Relaxed surfaces of BaZn (Pnma)

Miller indices refer to the conventional cell with roughly a = 9.7 Å, b = 4.6 Å, c = 6.2 Å. A slab's termination, or an adsorbate's site, needn't be the most stable one. Unless it was free, the lattice is the bulk crystal's, which may come from another functional.

A (101) slab (12 Ba and 12 Zn atoms), relaxed in r2SCAN:
24
Lattice="4.664 0 0 0 11.4824 0 0 0 30.3351" pbc="T T F"
Ba 1.166 7.226 7.979
Ba 1.166 2.018 8.494
Zn 3.498 4.928 9.424
Zn 1.166 10.261 9.858
Zn 3.498 11.114 10.026
Zn 1.166 4.943 10.392
Ba 3.498 7.871 11.295
Ba 3.498 2.549 11.922
Ba 1.166 10.805 13.135
Ba 1.166 5.457 13.812
Zn 3.498 8.28 14.737
Zn 1.166 2.214 14.99
Zn 3.498 2.968 15.345
Zn 1.166 8.385 15.598
Ba 3.498 11.208 16.523
Ba 3.498 5.86 17.2
Ba 1.166 2.634 18.413
Ba 1.166 8.794 19.04
Zn 3.498 0.24 19.943
Zn 1.166 5.551 20.309
Zn 3.498 6.404 20.477
Zn 1.166 0.255 20.911
Ba 3.498 3.164 21.841
Ba 3.498 9.439 22.356

A (001) slab (12 Ba and 12 Zn atoms), relaxed in r2SCAN:
24
Lattice="4.664 0 0 0 9.6734 0 0 0 32.1072" pbc="T T F"
Ba 1.166 2.696 7.686
Zn 3.498 0.224 8.257
Ba 3.498 6.566 8.572
Zn 1.166 9.312 8.834
Zn 1.166 4.643 10.811
Ba 3.498 1.767 11.101
Zn 3.498 5.119 11.714
Ba 1.166 7.977 11.861
Ba 1.166 3.264 14.096
Zn 3.498 0.266 14.152
Ba 3.498 6.597 14.926
Zn 1.166 9.599 14.911
Ba 3.498 1.76 17.181
Zn 1.166 4.763 17.196
Zn 3.498 5.103 17.955
Ba 1.166 8.101 18.011
Ba 1.166 3.141 20.246
Zn 3.498 0.282 20.393
Ba 3.498 6.604 21.006
Zn 1.166 9.48 21.296
Zn 1.166 4.475 23.273
Ba 3.498 1.729 23.535
Zn 3.498 5.061 23.85
Ba 1.166 7.533 24.422

A (102) slab (16 Ba and 16 Zn atoms), relaxed in r2SCAN with the first 11 atoms held:
32
Lattice="4.664 0 0 0 20.3117 0 0 0 28.0355" pbc="T T F"
Ba 3.498 3.355 11.969
Zn 3.498 12.076 12.439
Zn 1.166 12.004 13.322
Ba 1.166 0.413 13.792
Zn 1.166 17.304 14.015
Ba 3.498 9.16 14.243
Ba 1.166 5.706 14.464
Zn 3.498 17.875 14.692
Ba 3.498 14.453 14.915
Zn 3.498 2.863 15.386
Zn 1.166 2.79 16.268
Ba 1.166 19.044 7.797
Zn 1.166 15.669 8.449
Ba 1.166 3.769 8.609
Ba 3.498 13.078 8.684
Zn 3.498 16.428 8.736
Zn 3.498 1.144 9.405
Zn 1.166 0.958 10.377
Ba 1.166 9.522 10.744
Zn 1.166 6.074 11.207
Ba 3.498 18.513 11.293
Zn 3.498 6.822 11.584
Ba 1.166 14.96 11.612
Ba 1.166 11.326 16.606
Ba 3.498 0.21 17.213
Zn 1.166 7.889 17.172
Zn 3.498 8.632 17.444
Ba 1.166 16.573 17.572
Ba 3.498 5.223 17.964
Zn 3.498 13.8 18.226
Zn 1.166 13.399 19.026
Ba 3.498 10.905 19.983

A (201) slab (12 Ba and 12 Zn atoms), relaxed in r2SCAN with the first 8 atoms held:
24
Lattice="4.664 0 0 0 15.7054 0 0 0 26.5528" pbc="T T F"
Zn 3.498 1.134 11.71
Ba 1.166 13.918 11.772
Ba 3.498 4.492 12.419
Zn 1.166 1.571 12.481
Ba 1.166 7.84 13.159
Zn 1.166 11.216 13.882
Zn 3.498 12.068 14.119
Ba 3.498 15.444 14.842
Ba 1.166 8.612 7.971
Zn 3.498 11.281 8.057
Ba 3.498 14.575 8.181
Zn 1.166 12.046 8.756
Ba 1.166 2.817 9.401
Zn 3.498 7.03 10.171
Zn 1.166 6.169 10.299
Ba 3.498 10.44 11.165
Zn 3.498 6.061 15.407
Ba 1.166 3.218 15.517
Zn 1.166 6.458 16.305
Ba 3.498 9.242 16.321
Ba 1.166 12.928 16.976
Zn 1.166 0.641 17.434
Zn 3.498 1.498 17.608
Ba 3.498 4.871 18.487
